Relaxed structures from a DFT study of Al(CH3)3Br adsorbed on Mo(111)

They can include metastable forms and reference structures, such as a clean host or a free molecule. Learned potentials proposed many of the starting structures, and made any amorphous part.

A slab (AlBrC3H9Mo84), relaxed in rev-vdW-DF2 with the first 42 atoms held:
98
Lattice="11.7814 0 0 -5.8907 10.203 0 0 0 30" pbc="T T F"
Mo 9.257 0.486 6
Mo 1.683 1.943 6
Mo 5.891 3.401 6
Mo -1.683 4.859 6
Mo 2.525 6.316 6
Mo 6.732 7.774 6
Mo -0.841 9.231 6
Mo 6.732 0.972 6.909
Mo -0.841 2.429 6.909
Mo 3.366 3.887 6.909
Mo 7.574 5.344 6.909
Mo 0 6.802 6.909
Mo 4.208 8.26 6.909
Mo -3.366 9.717 6.909
Mo 0 0 7.818
Mo 4.208 1.458 7.818
Mo 8.415 2.915 7.818
Mo 0.842 4.373 7.818
Mo 5.049 5.83 7.818
Mo -2.525 7.288 7.818
Mo 1.683 8.745 7.818
Mo 9.257 0.486 8.727
Mo 1.683 1.943 8.727
Mo 5.891 3.401 8.727
Mo -1.683 4.859 8.727
Mo 2.525 6.316 8.727
Mo 6.732 7.774 8.727
Mo -0.841 9.231 8.727
Mo 6.732 0.972 9.636
Mo -0.841 2.429 9.636
Mo 3.366 3.887 9.636
Mo 7.574 5.344 9.636
Mo 0 6.802 9.636
Mo 4.208 8.26 9.636
Mo -3.366 9.717 9.636
Mo 0 0 10.545
Mo 4.208 1.458 10.545
Mo 8.415 2.915 10.545
Mo 0.842 4.373 10.545
Mo 5.049 5.83 10.545
Mo -2.525 7.288 10.545
Mo 1.683 8.745 10.545
Mo 9.253 0.486 11.46
Mo 1.679 1.941 11.469
Mo 5.892 3.399 11.464
Mo -1.683 4.862 11.471
Mo 2.518 6.317 11.467
Mo 6.738 7.772 11.465
Mo -0.836 9.235 11.478
Mo 6.734 0.956 12.38
Mo -0.846 2.427 12.392
Mo 3.358 3.875 12.367
Mo 7.576 5.348 12.388
Mo 0.002 6.806 12.394
Mo 4.214 8.266 12.354
Mo -3.361 9.716 12.397
Mo 4.212 1.448 13.299
Mo 8.405 2.908 13.308
Mo 0.815 4.354 13.301
Mo 5.032 5.855 13.282
Mo -2.516 7.292 13.309
Mo 1.702 8.75 13.316
Mo 5.881 10.18 13.276
Mo 9.261 0.466 14.174
Mo 5.885 3.413 14.161
Mo 2.492 6.311 14.184
Mo 1.667 1.897 14.256
Mo -1.704 4.853 14.275
Mo 6.729 7.778 14.253
Mo -0.801 9.239 14.275
Mo 3.348 3.879 14.979
Mo 7.536 5.366 15.007
Mo 0.017 6.809 15.036
Mo -3.356 9.717 15.034
Mo 6.731 0.957 15.088
Mo -0.873 2.408 15.068
Mo 4.216 8.229 15.121
Mo 0.813 4.353 15.745
Mo -2.517 7.294 15.747
Mo 4.194 1.523 15.786
Mo 8.358 2.961 15.788
Mo 4.996 5.781 15.754
Mo 0.042 0.013 15.874
Mo 1.779 8.654 15.919
Al 9.359 0.448 16.811
C 3.656 7.295 17.133
H 3.771 6.181 17.357
H 2.548 7.292 17.383
Br 6.157 2.209 17.494
C 11.177 0.255 18.045
H 0.271 0.946 18.02
H 4.158 7.807 17.968
H 1.107 9.37 17.96
C 2.142 9.756 18.146
H 5.614 9.474 18.429
H 7.809 0.477 18.706
H 10.531 0.699 18.824
H 2.647 9.057 18.828

A slab (AlBrC3H9Mo84), relaxed in rev-vdW-DF2 with the first 42 atoms held:
98
Lattice="11.7814 0 0 -5.8907 10.203 0 0 0 30" pbc="T T F"
Mo 9.257 0.486 6
Mo 1.683 1.943 6
Mo 5.891 3.401 6
Mo -1.683 4.859 6
Mo 2.525 6.316 6
Mo 6.732 7.774 6
Mo -0.841 9.231 6
Mo 6.732 0.972 6.909
Mo -0.841 2.429 6.909
Mo 3.366 3.887 6.909
Mo 7.574 5.344 6.909
Mo 0 6.802 6.909
Mo 4.208 8.26 6.909
Mo -3.366 9.717 6.909
Mo 0 0 7.818
Mo 4.208 1.458 7.818
Mo 8.415 2.915 7.818
Mo 0.842 4.373 7.818
Mo 5.049 5.83 7.818
Mo -2.525 7.288 7.818
Mo 1.683 8.745 7.818
Mo 9.257 0.486 8.727
Mo 1.683 1.943 8.727
Mo 5.891 3.401 8.727
Mo -1.683 4.859 8.727
Mo 2.525 6.316 8.727
Mo 6.732 7.774 8.727
Mo -0.841 9.231 8.727
Mo 6.732 0.972 9.636
Mo -0.841 2.429 9.636
Mo 3.366 3.887 9.636
Mo 7.574 5.344 9.636
Mo 0 6.802 9.636
Mo 4.208 8.26 9.636
Mo -3.366 9.717 9.636
Mo 0 0 10.545
Mo 4.208 1.458 10.545
Mo 8.415 2.915 10.545
Mo 0.842 4.373 10.545
Mo 5.049 5.83 10.545
Mo -2.525 7.288 10.545
Mo 1.683 8.745 10.545
Mo 9.263 0.49 11.465
Mo 1.686 1.937 11.465
Mo 5.891 3.403 11.469
Mo -1.683 4.854 11.464
Mo 2.528 6.316 11.467
Mo 6.724 7.774 11.464
Mo -0.84 9.236 11.464
Mo 6.733 0.965 12.398
Mo -0.839 2.425 12.397
Mo 3.361 3.881 12.401
Mo 7.574 5.342 12.401
Mo -0.003 6.797 12.396
Mo 4.203 8.258 12.399
Mo -3.367 9.707 12.399
Mo -2.53 7.287 13.237
Mo 4.202 1.458 13.293
Mo 8.409 2.913 13.293
Mo 0.838 4.368 13.252
Mo 5.046 5.829 13.296
Mo 1.681 8.748 13.254
Mo 5.89 10.2 13.294
Mo 9.244 0.468 14.28
Mo 1.672 1.954 14.283
Mo 5.883 3.4 14.295
Mo -1.689 4.861 14.253
Mo 2.513 6.314 14.264
Mo 6.751 7.765 14.275
Mo -0.85 9.22 14.25
Mo 6.728 0.944 15.022
Mo -0.844 2.439 15.021
Mo 3.336 3.893 15.029
Mo 7.596 5.36 15.028
Mo -0.022 6.799 15.005
Mo 4.187 8.256 15.024
Mo -3.357 9.69 15.023
Mo 4.192 1.463 15.734
Mo 8.397 2.898 15.734
Mo 5.048 5.825 15.734
Mo 5.882 10.199 15.734
Mo 0.825 4.328 15.807
Mo -2.53 7.281 15.833
Mo 1.684 8.774 15.807
H -0.352 5.151 17.401
H 0.277 8.383 17.369
H 1.493 5.221 17.786
H 1.981 7.71 17.816
C 0.458 5.073 18.177
C 1.049 8.209 18.17
Br -2.325 7.227 18.458
H 0.38 4.119 18.715
H 1.281 9.149 18.689
Al 0.074 6.772 19.201
C 0.018 6.785 21.158
H -0.643 5.999 21.555
H 1.021 6.612 21.58
H -0.339 7.748 21.552

A slab (AlBrC3H9Mo84), relaxed in rev-vdW-DF2 with the first 42 atoms held:
98
Lattice="11.7814 0 0 -5.8907 10.203 0 0 0 30" pbc="T T F"
Mo 9.257 0.486 6
Mo 1.683 1.943 6
Mo 5.891 3.401 6
Mo -1.683 4.859 6
Mo 2.525 6.316 6
Mo 6.732 7.774 6
Mo -0.841 9.231 6
Mo 6.732 0.972 6.909
Mo -0.841 2.429 6.909
Mo 3.366 3.887 6.909
Mo 7.574 5.344 6.909
Mo 0 6.802 6.909
Mo 4.208 8.26 6.909
Mo -3.366 9.717 6.909
Mo 0 0 7.818
Mo 4.208 1.458 7.818
Mo 8.415 2.915 7.818
Mo 0.842 4.373 7.818
Mo 5.049 5.83 7.818
Mo -2.525 7.288 7.818
Mo 1.683 8.745 7.818
Mo 9.257 0.486 8.727
Mo 1.683 1.943 8.727
Mo 5.891 3.401 8.727
Mo -1.683 4.859 8.727
Mo 2.525 6.316 8.727
Mo 6.732 7.774 8.727
Mo -0.841 9.231 8.727
Mo 6.732 0.972 9.636
Mo -0.841 2.429 9.636
Mo 3.366 3.887 9.636
Mo 7.574 5.344 9.636
Mo 0 6.802 9.636
Mo 4.208 8.26 9.636
Mo -3.366 9.717 9.636
Mo 0 0 10.545
Mo 4.208 1.458 10.545
Mo 8.415 2.915 10.545
Mo 0.842 4.373 10.545
Mo 5.049 5.83 10.545
Mo -2.525 7.288 10.545
Mo 1.683 8.745 10.545
Mo 9.253 0.487 11.467
Mo 1.687 1.946 11.468
Mo 5.893 3.399 11.468
Mo -1.681 4.853 11.465
Mo 2.519 6.318 11.466
Mo 6.729 7.774 11.461
Mo -0.838 9.235 11.465
Mo 6.73 0.968 12.402
Mo -0.843 2.421 12.399
Mo 3.367 3.884 12.398
Mo 7.571 5.342 12.398
Mo -0.006 6.798 12.396
Mo 4.209 8.255 12.399
Mo -3.368 9.709 12.399
Mo -2.525 7.285 13.242
Mo 11.774 0.001 13.255
Mo 4.196 1.457 13.292
Mo 8.412 2.919 13.291
Mo 0.837 4.372 13.295
Mo 5.041 5.827 13.254
Mo 1.683 8.74 13.293
Mo 6.73 7.768 14.234
Mo 9.267 0.488 14.281
Mo 1.654 1.924 14.281
Mo 5.871 3.409 14.28
Mo -1.692 4.881 14.273
Mo 2.537 6.303 14.279
Mo -0.854 9.213 14.267
Mo 6.724 0.968 15.014
Mo -0.848 2.422 15.026
Mo 3.363 3.886 15.027
Mo 7.571 5.361 15.02
Mo -0.024 6.804 15.025
Mo 4.218 8.253 15.022
Mo -3.373 9.688 15.018
Mo 4.197 1.449 15.732
Mo 8.404 2.917 15.732
Mo 0.836 4.368 15.737
Mo 1.682 8.739 15.731
Mo 11.761 0.009 15.81
Mo 5.024 5.803 15.814
Mo -2.517 7.279 15.833
H 6.378 6.351 17.324
H -4.963 9.04 17.254
H 4.646 6.802 17.924
H 5.142 9.476 18
C 6.241 9.428 18.146
C 5.633 6.355 18.175
H 0.767 0.173 18.515
Br -2.779 7.308 18.461
H 5.532 5.352 18.612
Al 6.614 7.768 19.227
C 6.687 7.769 21.182
H 7.062 6.813 21.578
H 5.686 7.933 21.613
H -4.438 8.566 21.565
